Relaxed point defects in Ca2TiIrO6 (P21/c)

Each is one defect in a periodic cell, named by the atoms that it adds and removes. Nearby atoms may have rearranged, and its site needn't be the most stable one. Unless it was free, the lattice is the bulk crystal's, which may come from another functional.

One O vacancy (Ca24Ir12O71Ti12), relaxed in r2SCAN:
119
Lattice="7.734 0 -5.4977 7.734 -10.6868 -5.4977 7.8105 0 -21.9249" pbc="T T T"
Ir 19.426 -8.019 -30.173
O 19.008 -9.018 -28.511
Ir 19.426 -10.668 -27.45
O 17.414 -5.788 -27.532
Ca 17.471 -8.077 -27.153
O 15.161 -6.924 -26.343
O 15.247 -1.573 -26.292
O 19.03 -9.653 -25.758
O 15.816 -4.268 -25.801
O 15.845 -9.597 -25.723
Ca 13.61 -5.343 -24.965
Ca 13.646 -0.075 -24.982
Ti 15.455 -7.904 -24.894
O 17.369 -7.615 -24.753
Ti 15.534 -2.689 -24.699
O 13.642 -3.071 -24.571
O 13.688 -8.516 -24.501
O 12.077 -6.364 -23.596
O 12.05 -0.991 -23.64
O 15.224 -6.566 -23.514
O 18.852 -9.078 -23.068
O 15.808 -3.789 -23.078
O 11.281 -3.677 -22.974
Ca 13.553 -7.898 -22.211
Ca 13.557 -2.689 -22.244
O 9.708 -0.4 -22
O 13.689 -10.209 -21.86
Ir 11.645 -5.349 -21.923
Ti 15.525 -5.34 -21.915
O 13.624 -4.942 -21.829
Ca 9.721 -2.689 -21.653
Ca 17.506 -8.01 -21.586
O 12.028 -6.991 -20.854
O 12.087 -1.652 -20.868
O 15.201 -6.92 -20.81
O 15.854 -9.546 -20.483
O 11.275 -4.363 -20.238
Ca 13.611 -5.402 -19.479
O 9.686 -2.303 -19.312
Ir 11.62 -8.01 -19.183
Ti 15.493 -7.994 -19.22
Ir 11.661 -2.701 -19.195
O 13.603 -8.446 -19.091
O 13.63 -3.123 -19.068
Ca 9.77 -0.058 -18.998
Ca 17.377 -10.623 -18.925
Ca 9.679 -5.297 -18.89
O 15.197 -6.453 -18.08
O 12.016 -6.367 -18.139
O 7.515 -1.03 -18.073
O 12.005 -1.017 -18.145
O 15.801 -9.142 -17.643
O 11.269 -3.68 -17.501
Ca 13.613 -7.974 -16.752
O 9.671 -5.767 -16.562
O 9.635 -0.397 -16.629
Ti 15.481 -10.675 -16.487
Ir 11.646 -5.341 -16.467
Ir 11.607 0.001 -16.463
O 13.593 -10.264 -16.374
O 13.615 -4.915 -16.357
Ti 7.751 -0.212 -16.34
Ca 9.69 -2.761 -16.142
O 11.99 -7.039 -15.443
O 12.039 -1.646 -15.377
O 7.44 -1.641 -15.335
O 15.785 -9.588 -14.879
O 11.242 -9.697 -14.773
O 8.088 -4.267 -14.83
O 11.225 -4.315 -14.781
Ca 13.57 -5.388 -14.026
Ca 5.821 -0.043 -13.974
O 9.657 -7.59 -13.801
O 9.65 -2.213 -13.848
Ir 11.626 -8.031 -13.724
Ir 11.622 -2.661 -13.712
O 13.601 -8.446 -13.647
Ti 7.787 -2.733 -13.608
Ca 9.696 -5.311 -13.404
O 12.011 -6.35 -12.681
O 7.45 -1.105 -12.601
O 8.107 -3.771 -12.091
O 11.209 -3.685 -12.052
O 11.257 -9.015 -12.014
Ca 13.519 -7.955 -11.35
Ca 5.842 -2.624 -11.236
O 9.649 -5.791 -11.063
O 9.648 -0.438 -11.109
Ir 11.618 -5.337 -10.978
O 13.583 -10.238 -10.867
Ti 7.775 -5.386 -10.935
Ca 9.641 -8.086 -10.687
Ca 9.675 -2.716 -10.672
O 12.054 -6.982 -9.896
O 7.451 -6.921 -9.85
O 7.444 -1.578 -9.848
O 8.066 -4.242 -9.357
O 11.185 -9.664 -9.327
O 11.235 -4.329 -9.278
Ca 5.854 -0.044 -8.542
O 9.644 -7.582 -8.363
Ti 7.739 -2.649 -8.282
O 9.63 -2.226 -8.343
Ti 7.757 -8.02 -8.22
O 5.863 -3.102 -8.116
Ca 9.655 -5.302 -7.957
Ca 9.641 -10.624 -7.943
O 4.291 -1.006 -7.162
O 7.434 -6.422 -7.122
O 7.44 -1.079 -7.094
O 8.048 -9.094 -6.61
O 8.055 -3.745 -6.615
Ca 5.849 -2.595 -5.799
Ti 7.718 -5.253 -5.573
Ir 3.88 0.001 -5.492
Ti 7.734 -0.005 -5.502
O 5.849 -4.885 -5.399
O 4.25 -1.66 -4.456
Ir 3.862 -2.655 -2.751
